Relaxed structures from a DFT study of the basal 90° Shockley partial in InN (P63mc)

They can include metastable forms and reference structures, such as a clean host or a free molecule. Learned potentials proposed many of the starting structures, and made any amorphous part.

A clean dipole's atoms and cell (144 In and 144 N atoms), relaxed in r2SCAN:
288
Lattice="18.9523 -17.2202 0.0788 17.8007 17.2202 0.0498 0 0 7.0954" pbc="T T T"
In 9.454 -8.24 0.049
In 3.424 -2.866 0.031
N 8.867 5.366 0.047
In 6.814 6.04 0.025
N 12.967 8.287 0.04
In 15.026 8.952 0.047
In 27.837 -8.227 0.108
N 9.446 -6.08 0.061
N 15.513 -6.027 0.065
N 27.868 -6.021 0.101
In 7.397 -5.467 0.073
In 13.465 -5.333 0.062
N 7.365 -3.303 0.101
N 13.361 -3.169 0.069
N 19.522 -3.213 0.074
In 9.368 -2.518 0.081
In 15.404 -2.482 0.071
In 21.577 -2.542 0.08
N 9.202 -0.364 0.12
N 21.382 -0.379 0.082
N 15.221 -0.318 0.076
In 19.332 0.33 0.077
In 25.417 0.345 0.089
In 13.157 0.38 0.08
In 31.033 0.498 0.108
N 6.838 2.382 0.079
N 13.024 2.548 0.068
N 19.194 2.496 0.073
In 8.894 3.192 0.067
In 15.082 3.222 0.068
In 21.234 3.178 0.078
N 21.172 5.346 0.075
N 15.019 5.393 0.06
N 27.284 5.448 0.092
In 19.122 6.037 0.067
In 12.972 6.107 0.053
In 25.231 6.085 0.084
N 25.227 8.245 0.084
In 21.142 8.869 0.075
N 21.153 11.04 0.077
N 4.57 -0.84 0.211
In 7.182 0.249 0.489
N 1.175 -0.428 1.699
In 3.256 0.281 1.67
N 3.625 2.425 1.688
N 16.48 -14.676 1.812
In 18.522 -13.962 1.806
N 18.599 -11.802 1.824
In 16.572 -11.051 1.822
In 22.704 -11.146 1.825
N 22.716 -8.975 1.842
N 10.466 -8.904 1.826
N 16.572 -8.893 1.83
In 12.499 -8.191 1.828
In 18.622 -8.221 1.834
N 18.581 -6.058 1.843
N 12.469 -6.032 1.839
In 10.426 -5.36 1.84
In 16.533 -5.344 1.839
N 4.409 -3.41 1.807
N 16.433 -3.181 1.843
In 6.316 -2.455 1.777
In 18.484 -2.514 1.847
N 18.31 -0.35 1.849
In 16.256 0.361 1.846
N 16.116 2.527 1.841
In 5.725 3.114 1.805
In 11.993 3.239 1.846
In 18.168 3.19 1.844
N 5.776 5.301 1.799
N 11.944 5.412 1.829
N 18.099 5.358 1.838
In 22.183 6.027 1.849
In 9.885 6.085 1.827
In 16.052 6.069 1.831
N 16.034 8.24 1.822
N 22.166 8.192 1.845
N 9.897 8.275 1.807
In 18.085 8.894 1.837
In 11.946 8.993 1.813
N 18.117 11.061 1.835
N 11.988 11.182 1.803
In 16.099 11.815 1.814
N 16.245 13.984 1.797
In 18.289 14.686 1.807
In 24.769 -8.273 1.867
N 24.759 -6.092 1.865
In 22.693 -5.407 1.852
In 28.909 -5.29 1.875
N 10.338 -3.199 1.868
N 22.631 -3.234 1.853
N 29.003 -3.062 1.867
In 12.363 -2.477 1.856
In 24.687 -2.538 1.86
In 31.161 -2.454 1.868
N 24.436 -0.377 1.859
N 31.966 -0.371 1.862
N 12.172 -0.315 1.88
In 22.385 0.319 1.854
In 10.114 0.356 1.939
In 34.009 0.385 1.854
In 28.464 0.468 1.875
N 9.936 2.52 1.851
N 22.253 2.487 1.852
N 28.291 2.63 1.863
In 24.279 3.204 1.858
In 30.308 3.375 1.866
N 24.239 5.371 1.859
N 30.323 5.518 1.87
In 28.27 6.161 1.868
In 24.206 8.877 1.866
N 24.214 11.03 1.877
In 22.178 11.665 1.864
N 4.239 -0.532 3.353
In 21.571 -13.974 3.533
In 3.48 -2.576 3.544
In 6.671 0.188 3.55
In 19.164 -16.869 3.558
N 19.517 -14.717 3.577
In 15.523 -13.904 3.584
N 21.657 -11.829 3.595
N 15.562 -11.748 3.595
In 19.619 -11.097 3.597
In 13.53 -11.022 3.595
N 25.79 -8.993 3.643
N 13.52 -8.869 3.602
N 19.636 -8.935 3.609
In 21.695 -8.271 3.62
In 9.444 -8.234 3.596
In 15.561 -8.187 3.605
N 9.422 -6.073 3.604
N 21.662 -6.098 3.626
N 15.519 -6.029 3.614
N 27.867 -6.019 3.649
In 7.382 -5.422 3.574
In 19.609 -5.381 3.618
In 25.789 -5.377 3.639
In 13.472 -5.336 3.613
N 7.294 -3.234 3.563
N 13.378 -3.175 3.625
N 19.52 -3.213 3.621
N 25.778 -3.2 3.634
N 32.142 -3.19 3.647
In 9.306 -2.47 3.615
In 15.416 -2.484 3.622
In 21.576 -2.542 3.626
In 27.842 -2.462 3.639
N 21.382 -0.377 3.628
N 34.92 -0.395 3.639
N 15.248 -0.321 3.627
N 27.461 -0.313 3.638
In 19.328 0.331 3.624
In 25.406 0.346 3.634
In 13.198 0.387 3.64
In 31.014 0.494 3.614
N 6.754 2.377 3.588
N 19.193 2.499 3.62
N 25.289 2.513 3.634
N 13.037 2.552 3.617
N 31.288 2.642 3.635
In 8.839 3.144 3.611
In 15.092 3.227 3.616
In 21.235 3.178 3.627
In 27.289 3.289 3.637
N 8.852 5.337 3.592
N 21.174 5.347 3.627
N 15.024 5.397 3.607
N 27.284 5.445 3.642
In 6.808 6.032 3.58
In 19.119 6.024 3.615
In 12.976 6.107 3.601
In 25.23 6.078 3.639
N 19.095 8.187 3.606
N 25.225 8.236 3.643
N 12.967 8.286 3.588
In 21.137 8.844 3.62
In 15.025 8.951 3.596
N 21.15 11 3.617
N 15.071 11.126 3.586
In 19.141 11.763 3.594
In 13.041 11.856 3.578
N 19.256 13.928 3.569
In 15.27 14.721 3.569
In 27.833 -8.224 3.657
N 8.941 -0.328 3.667
In 3.185 0.425 4.939
N 3.612 2.505 5.25
In 18.523 -13.963 5.348
N 4.369 -3.389 5.322
N 1.205 -0.417 5.264
N 9.896 8.273 5.35
N 16.256 13.986 5.337
In 18.306 14.684 5.331
N 16.476 -14.674 5.358
N 18.6 -11.802 5.369
In 22.71 -11.176 5.384
In 16.572 -11.053 5.37
N 22.718 -8.996 5.391
N 10.467 -8.903 5.367
N 16.572 -8.895 5.379
In 24.765 -8.275 5.414
In 12.499 -8.189 5.374
In 18.621 -8.222 5.384
N 18.581 -6.059 5.392
N 24.757 -6.092 5.413
N 12.462 -6.03 5.383
In 10.416 -5.36 5.375
In 22.693 -5.402 5.399
In 16.534 -5.345 5.389
In 28.908 -5.289 5.423
N 10.32 -3.198 5.375
N 16.436 -3.181 5.397
N 22.631 -3.23 5.4
N 28.998 -3.059 5.415
In 6.384 -2.749 5.413
In 12.348 -2.471 5.387
In 18.486 -2.514 5.396
In 24.689 -2.535 5.408
In 31.151 -2.453 5.418
N 24.437 -0.375 5.412
N 31.909 -0.351 5.408
N 12.144 -0.309 5.391
N 18.313 -0.35 5.399
In 22.385 0.316 5.403
In 10.063 0.366 5.391
In 16.26 0.361 5.403
In 33.979 0.39 5.406
In 28.424 0.471 5.406
N 9.931 2.533 5.381
N 16.117 2.528 5.392
N 22.252 2.483 5.401
N 28.299 2.625 5.412
In 5.749 3.062 5.384
In 11.99 3.238 5.384
In 18.169 3.191 5.395
In 24.277 3.199 5.408
In 30.317 3.368 5.411
N 5.786 5.267 5.357
N 11.944 5.412 5.374
N 18.099 5.358 5.391
N 24.235 5.365 5.41
N 30.325 5.513 5.418
In 22.187 6.036 5.401
In 9.885 6.081 5.359
In 16.052 6.069 5.383
In 28.273 6.161 5.414
N 16.034 8.24 5.37
N 22.174 8.204 5.399
In 18.085 8.894 5.374
In 24.208 8.915 5.409
In 11.945 8.992 5.36
N 18.121 11.061 5.357
N 24.218 11.087 5.416
N 11.986 11.181 5.352
In 22.154 11.664 5.378
In 16.104 11.816 5.355
N 6.109 -0.496 5.699
N 4.877 -0.324 6.165
In 19.178 -16.861 7.108
N 19.499 -14.71 7.124
In 21.558 -14.008 7.113
In 15.526 -13.904 7.135
N 15.562 -11.749 7.143
In 19.622 -11.104 7.145
In 13.529 -11.022 7.142
N 13.517 -8.869 7.148
N 15.077 11.128 7.132
In 19.104 11.714 7.145
In 13.045 11.855 7.124
N 19.178 13.89 7.122
In 15.28 14.721 7.112
N 21.654 -11.848 7.154
N 25.792 -8.988 7.189
N 19.636 -8.94 7.156
In 21.693 -8.269 7.161
In 15.559 -8.186 7.152
N 21.662 -6.096 7.172
In 19.61 -5.38 7.165
In 25.79 -5.378 7.186
N 25.78 -3.199 7.182
N 32.148 -3.19 7.188
In 27.844 -2.462 7.19
N 34.924 -0.394 7.168
N 27.483 -0.309 7.19
N 25.291 2.512 7.181
N 31.287 2.644 7.188
In 27.29 3.291 7.186
N 19.098 8.205 7.154

A clean dipole's atoms and cell (144 In and 144 N atoms), relaxed in r2SCAN:
288
Lattice="18.7555 -17.2133 -0.0465 18.0506 17.2133 -0.0967 0 0 7.0954" pbc="T T T"
N 19.55 -8.954 -0.059
N 27.768 -6.041 -0.082
N 25.691 -3.222 -0.086
In 27.75 -2.537 -0.091
In 34.153 -2.473 -0.109
N 27.519 -0.359 -0.093
N 35.018 -0.408 -0.094
N 25.413 2.501 -0.098
N 31.451 2.652 -0.127
N 27.415 5.428 -0.115
In 19.237 6.031 -0.084
In 25.357 6.092 -0.104
N 19.221 8.194 -0.074
N 25.356 8.257 -0.108
In 21.265 8.862 -0.079
In 15.144 8.968 -0.071
N 21.269 11.023 -0.061
N 15.175 11.146 -0.063
In 19.235 11.735 -0.06
N 19.427 -14.737 -0.007
In 21.5 -14.057 -0.022
In 15.457 -13.857 -0.03
N 15.461 -11.711 -0.035
In 19.545 -11.122 -0.044
In 13.419 -11.024 -0.025
N 13.413 -8.87 -0.038
In 7.289 -5.45 0
N 7.268 -3.276 0.006
N 19.284 13.882 -0.034
In 19.076 -16.896 0.08
In 3.212 -2.56 0.08
N 6.04 -0.388 1.422
In 3.821 0.172 1.586
In 10.164 0.382 1.632
N 18.502 -11.812 1.727
In 22.602 -11.187 1.708
In 16.488 -11.037 1.738
N 22.619 -9.008 1.698
N 16.483 -8.882 1.725
In 24.666 -8.294 1.672
In 12.393 -8.184 1.735
In 18.542 -8.236 1.715
N 18.507 -6.068 1.701
N 24.662 -6.111 1.676
N 12.372 -6.023 1.72
In 16.461 -5.358 1.709
In 22.606 -5.419 1.688
In 10.329 -5.347 1.732
In 28.831 -5.307 1.668
N 10.264 -3.177 1.717
N 16.396 -3.19 1.697
N 22.567 -3.243 1.686
N 28.931 -3.066 1.673
In 24.614 -2.554 1.678
In 6.224 -2.516 1.726
In 12.309 -2.482 1.704
In 18.448 -2.524 1.692
In 31.072 -2.425 1.672
N 18.344 -0.355 1.685
N 24.47 -0.381 1.676
N 12.199 -0.313 1.672
N 31.881 -0.331 1.671
In 22.414 0.318 1.681
In 16.294 0.356 1.683
In 34.163 0.399 1.684
In 28.303 0.467 1.67
N 10.032 2.547 1.673
N 16.207 2.524 1.686
N 22.355 2.487 1.681
N 28.451 2.572 1.666
In 5.853 3.16 1.654
In 18.259 3.192 1.686
In 24.384 3.203 1.673
In 12.097 3.252 1.682
In 30.482 3.317 1.661
N 5.897 5.33 1.694
N 12.065 5.422 1.693
N 18.212 5.359 1.691
N 24.365 5.367 1.67
N 30.462 5.469 1.65
In 22.306 6.032 1.683
In 10.017 6.12 1.692
In 16.166 6.077 1.693
In 28.416 6.147 1.659
N 16.148 8.247 1.702
N 22.298 8.194 1.69
N 10.032 8.297 1.707
In 18.204 8.894 1.699
In 24.325 8.914 1.671
In 12.077 9.023 1.704
N 18.222 11.055 1.711
N 24.323 11.081 1.666
N 12.122 11.222 1.712
In 22.277 11.738 1.691
In 16.21 11.821 1.713
N 16.314 13.988 1.728
In 18.374 14.696 1.74
N 16.365 -14.659 1.757
In 18.443 -13.974 1.755
N 10.359 -8.909 1.75
N 4.228 -3.295 1.819
N 3.815 2.366 1.752
N 1.271 -0.536 1.855
In 7.14 0.43 3.048
N 25.701 -8.984 3.446
In 27.743 -8.236 3.427
N 27.768 -6.042 3.419
In 25.695 -5.406 3.443
N 25.691 -3.222 3.442
In 27.751 -2.536 3.437
N 27.521 -0.358 3.435
N 9.105 -0.324 3.416
In 13.226 0.385 3.448
N 6.941 2.52 3.439
N 25.412 2.5 3.445
N 27.415 5.424 3.432
In 25.358 6.089 3.444
N 25.356 8.251 3.443
N 19.428 -14.736 3.515
In 21.524 -14.155 3.491
In 15.458 -13.858 3.542
N 21.58 -11.951 3.471
N 15.459 -11.713 3.511
In 19.563 -11.144 3.493
In 13.419 -11.024 3.516
N 19.554 -8.969 3.484
N 13.414 -8.87 3.507
In 21.604 -8.283 3.471
In 9.331 -8.221 3.517
In 15.464 -8.194 3.5
N 9.317 -6.054 3.502
N 21.582 -6.108 3.464
N 15.435 -6.032 3.484
In 7.269 -5.408 3.518
In 19.534 -5.39 3.475
In 13.391 -5.338 3.493
N 7.206 -3.214 3.524
N 13.327 -3.171 3.475
N 19.477 -3.22 3.468
N 32.026 -3.097 3.49
In 21.528 -2.55 3.461
In 9.242 -2.498 3.487
In 15.375 -2.494 3.471
In 34.15 -2.469 3.47
N 21.415 -0.38 3.456
N 35.019 -0.407 3.463
N 15.27 -0.326 3.457
In 19.362 0.327 3.46
In 25.437 0.334 3.452
N 19.286 2.496 3.46
N 13.126 2.551 3.454
N 31.451 2.65 3.453
In 15.183 3.23 3.459
In 21.329 3.179 3.457
In 9.007 3.255 3.456
In 27.417 3.275 3.455
N 21.293 5.345 3.459
N 8.989 5.417 3.469
N 15.136 5.399 3.466
In 6.917 6.043 3.48
In 19.239 6.034 3.464
In 13.094 6.124 3.465
N 19.225 8.199 3.47
N 13.086 8.302 3.476
In 21.267 8.874 3.457
In 15.143 8.968 3.476
N 21.276 11.042 3.46
N 15.174 11.145 3.488
In 19.232 11.73 3.484
In 13.159 11.905 3.496
N 19.291 13.888 3.512
In 3.245 -2.672 3.607
In 0.355 0.319 3.578
In 31.555 0.52 3.618
N 4.136 -0.461 3.741
N 5.371 -0.339 4.175
In 22.596 -11.196 5.238
N 22.621 -9.013 5.241
In 24.667 -8.287 5.219
N 18.507 -6.075 5.247
N 24.672 -6.103 5.223
In 22.611 -5.417 5.236
In 28.783 -5.381 5.216
N 10.267 -3.186 5.25
N 16.395 -3.19 5.246
N 22.576 -3.241 5.234
N 28.787 -3.202 5.221
In 24.63 -2.567 5.226
In 12.308 -2.479 5.245
In 18.446 -2.522 5.242
In 30.847 -2.509 5.22
N 18.342 -0.354 5.234
N 24.48 -0.392 5.223
N 30.42 -0.364 5.217
N 12.194 -0.311 5.215
In 22.419 0.312 5.229
In 10.153 0.395 5.184
In 16.294 0.357 5.232
In 28.441 0.402 5.22
In 34.113 0.476 5.229
N 16.205 2.525 5.234
N 22.359 2.481 5.229
N 10.049 2.556 5.218
N 28.435 2.561 5.215
In 5.806 3.102 5.221
In 18.257 3.193 5.233
In 24.384 3.202 5.222
In 12.106 3.259 5.229
In 30.435 3.364 5.211
N 5.881 5.29 5.244
N 12.067 5.43 5.241
N 18.21 5.36 5.237
N 24.364 5.367 5.218
N 30.454 5.504 5.197
In 22.308 6.044 5.229
In 10.018 6.129 5.244
In 16.164 6.077 5.241
In 28.405 6.163 5.204
N 16.148 8.248 5.249
N 22.299 8.212 5.234
In 18.207 8.889 5.247
In 24.331 8.932 5.213
N 24.327 11.112 5.21
N 16.451 -14.577 5.305
In 18.499 -13.958 5.301
N 18.526 -11.792 5.273
In 16.498 -11.051 5.284
N 10.354 -8.897 5.291
N 16.482 -8.891 5.272
In 12.394 -8.189 5.282
In 18.542 -8.245 5.257
N 12.371 -6.027 5.265
In 10.326 -5.356 5.275
In 16.462 -5.358 5.257
N 10.022 8.311 5.255
In 12.077 9.014 5.252
N 18.232 11.049 5.259
N 12.101 11.208 5.26
In 22.248 11.687 5.257
In 16.22 11.81 5.26
N 16.343 13.973 5.273
In 18.382 14.681 5.289
N 4.174 -3.35 5.403
In 6.206 -2.774 5.352
N 1.135 -0.481 5.401
N 3.727 2.321 5.357
N 5.584 -0.551 5.451
In 3.227 0.178 5.733
In 7.082 0.35 6.844
In 31.582 0.52 6.806
N 9.128 -0.33 6.943
N 21.572 -11.889 7.028
N 25.701 -8.982 6.99
In 21.606 -8.289 7.017
In 15.465 -8.194 7.044
In 27.743 -8.235 6.992
N 21.584 -6.112 7.009
N 15.433 -6.031 7.031
In 19.535 -5.395 7.02
In 25.694 -5.406 7.003
In 13.388 -5.338 7.038
N 13.32 -3.17 7.022
N 19.478 -3.223 7.014
N 32.028 -3.097 6.951
In 21.528 -2.55 7.007
In 9.272 -2.498 7.027
In 15.371 -2.495 7.019
N 21.415 -0.38 7.002
N 15.268 -0.326 7.005
In 19.363 0.329 7.007
In 25.436 0.334 6.994
In 13.223 0.382 6.991
N 6.944 2.497 6.965
N 13.125 2.55 7.004
N 19.286 2.497 7.007
In 9.001 3.242 6.987
In 15.182 3.229 7.009
In 21.329 3.18 7.001
In 27.417 3.278 6.974
N 21.293 5.347 7.001
N 8.987 5.409 7.013
N 15.136 5.398 7.015
In 6.918 6.046 7.01
In 13.094 6.124 7.017
N 13.086 8.302 7.027
In 13.159 11.905 7.024
In 9.34 -8.233 7.071
N 9.339 -6.071 7.056
